Relaxed surfaces of BaNb2O6 (Pmma)

Miller indices refer to the conventional cell with roughly a = 10.7 Å, b = 4.0 Å, c = 6.2 Å. A slab's termination, or an adsorbate's site, needn't be the most stable one. Unless it was free, the lattice is the bulk crystal's, which may come from another functional.

A (100) slab (4 Ba, 8 Nb and 24 O atoms), relaxed in r2SCAN with the first 16 atoms held:
36
Lattice="6.1631 0 0 0 7.8486 0 0 0 26.3041" pbc="T T F"
Nb 4.405 1.962 11.34
Nb 4.405 5.886 11.34
O 4.441 0 11.414
O 4.441 3.924 11.414
O 2.446 1.962 11.657
O 2.446 5.886 11.657
Ba 1.129 0 13.152
O 5.199 1.962 13.152
Ba 1.129 3.924 13.152
O 5.199 5.886 13.152
O 2.446 1.962 14.647
O 2.446 5.886 14.647
O 4.441 0 14.891
O 4.441 3.924 14.891
Nb 4.405 1.962 14.964
Nb 4.405 5.886 14.964
O 1.273 1.297 8.124
O 1.249 6.503 8.094
Ba 5.195 7.847 8.383
O 1.506 3.918 9.215
O 3.676 1.861 9.446
O 3.665 5.998 9.441
Nb 1.753 2.114 9.61
Nb 1.746 5.728 9.594
O 0.057 1.742 10.526
O 0.055 6.112 10.516
O 0.055 2.187 15.788
O 0.057 5.666 15.778
Nb 1.746 1.804 16.71
Nb 1.753 6.038 16.695
O 3.665 2.073 16.863
O 3.676 5.785 16.859
O 1.506 7.843 17.089
Ba 5.195 3.923 17.921
O 1.249 2.579 18.21
O 1.273 5.222 18.18

A (100) slab with H added as an adsorbate (4 Ba, 1 H, 8 Nb and 24 O atoms), relaxed in r2SCAN with the first 20 atoms held:
37
Lattice="6.1631 0 0 0 7.8486 0 0 0 26.3041" pbc="T T F"
O 1.249 6.503 6.844
O 1.273 1.297 6.874
Ba 5.195 7.847 7.133
O 1.506 3.918 7.965
O 3.676 1.861 8.196
O 3.665 5.998 8.191
Nb 1.746 5.728 8.344
Nb 1.753 2.114 8.36
O 0.057 1.742 9.276
O 0.055 6.112 9.266
Nb 4.405 1.962 10.09
Nb 4.405 5.886 10.09
O 4.441 0 10.164
O 4.441 3.924 10.164
O 2.446 1.962 10.407
O 2.446 5.886 10.407
Ba 1.129 0 11.902
O 5.199 1.962 11.902
Ba 1.129 3.924 11.902
O 5.199 5.886 11.902
O 2.412 5.879 13.426
O 2.371 1.929 13.534
O 4.443 0.006 13.638
Nb 4.397 1.96 13.71
O 4.368 3.938 13.736
Nb 4.521 5.934 13.72
O 6.129 2.073 14.61
O 0.008 5.806 14.618
Nb 1.903 5.867 15.236
Nb 1.751 1.837 15.486
O 3.628 1.96 15.711
O 3.736 5.916 15.68
O 1.593 7.775 15.71
O 1.64 4.069 15.851
Ba 5.16 3.848 16.461
O 0.875 2.022 17.33
H 0.587 1.15 17.617

A (100) slab with H added as an adsorbate (4 Ba, 1 H, 8 Nb and 24 O atoms, net moment 0.3 μB), relaxed in r2SCAN with the first 20 atoms held:
37
Lattice="6.1631 0 0 0 7.8486 0 0 0 26.3041" pbc="T T F"
O 1.249 6.503 6.844
O 1.273 1.297 6.874
Ba 5.195 7.847 7.133
O 1.506 3.918 7.965
O 3.676 1.861 8.196
O 3.665 5.998 8.191
Nb 1.746 5.728 8.344
Nb 1.753 2.114 8.36
O 0.057 1.742 9.276
O 0.055 6.112 9.266
Nb 4.405 1.962 10.09
Nb 4.405 5.886 10.09
O 4.441 0 10.164
O 4.441 3.924 10.164
O 2.446 1.962 10.407
O 2.446 5.886 10.407
Ba 1.129 0 11.902
O 5.199 1.962 11.902
Ba 1.129 3.924 11.902
O 5.199 5.886 11.902
O 2.524 1.834 13.366
O 2.528 5.943 13.358
Nb 4.355 1.94 13.724
O 4.795 0.004 13.754
O 4.342 3.933 13.817
Nb 4.626 5.926 13.766
O 0.148 5.582 14.563
O 0.081 2.238 14.663
Nb 2.031 5.821 15.17
H 0.376 7.705 15.511
O 1.338 7.707 15.644
O 3.63 1.852 15.707
Nb 1.697 2.035 15.705
O 3.836 6.081 15.712
O 1.929 4.079 15.855
Ba 5.057 3.789 16.524
O 0.971 2.098 17.311

A (100) slab (4 Ba, 8 Nb and 24 O atoms), relaxed in r2SCAN with the first 20 atoms held:
36
Lattice="6.1631 0 0 0 7.8486 0 0 0 26.3041" pbc="T T F"
O 1.249 6.503 6.844
O 1.273 1.297 6.874
Ba 5.195 7.847 7.133
O 1.506 3.918 7.965
O 3.676 1.861 8.196
O 3.665 5.998 8.191
Nb 1.746 5.728 8.344
Nb 1.753 2.114 8.36
O 0.057 1.742 9.276
O 0.055 6.112 9.266
Nb 4.405 1.962 10.09
Nb 4.405 5.886 10.09
O 4.441 0 10.164
O 4.441 3.924 10.164
O 2.446 1.962 10.407
O 2.446 5.886 10.407
Ba 1.129 0 11.902
O 5.199 1.962 11.902
Ba 1.129 3.924 11.902
O 5.199 5.886 11.902
O 2.576 1.783 13.256
O 2.68 5.953 13.398
Nb 4.324 2.048 13.742
O 4.889 0.048 13.782
O 4.433 3.899 13.776
Nb 4.683 6.058 13.778
O 0.286 5.569 14.314
O 0.183 2.236 14.747
Nb 2.029 5.882 15.259
O 3.943 5.94 15.629
O 3.574 2.014 15.672
Nb 1.646 1.695 15.807
O 1.548 7.614 15.861
O 1.722 4.404 16.247
Ba 5.23 3.818 16.615
O 1.015 2.065 17.4

A (100) slab with H added as an adsorbate (4 Ba, 1 H, 8 Nb and 24 O atoms, net moment 1 μB), relaxed in HSE06+D4 with the first 20 atoms held:
37
Lattice="6.1631 0 0 0 7.8486 0 0 0 26.3041" pbc="T T F"
O 1.249 6.503 6.844
O 1.273 1.297 6.874
Ba 5.195 7.847 7.133
O 1.506 3.918 7.965
O 3.676 1.861 8.196
O 3.665 5.998 8.191
Nb 1.746 5.728 8.344
Nb 1.753 2.114 8.36
O 0.057 1.742 9.276
O 0.055 6.112 9.266
Nb 4.405 1.962 10.09
Nb 4.405 5.886 10.09
O 4.441 0 10.164
O 4.441 3.924 10.164
O 2.446 1.962 10.407
O 2.446 5.886 10.407
Ba 1.129 0 11.902
O 5.199 1.962 11.902
Ba 1.129 3.924 11.902
O 5.199 5.886 11.902
O 2.435 5.855 13.394
O 2.393 1.92 13.5
O 4.461 0.008 13.639
Nb 4.414 1.959 13.699
O 4.428 3.936 13.736
Nb 4.539 5.94 13.711
O 0.001 2.051 14.586
O 0.028 5.846 14.607
Nb 1.915 5.847 15.18
Nb 1.768 1.801 15.424
O 3.734 5.903 15.648
O 1.646 7.78 15.642
O 3.632 1.992 15.67
O 1.645 4.082 15.771
Ba 5.198 3.845 16.403
O 0.927 2.037 17.268
H 0.655 1.181 17.605
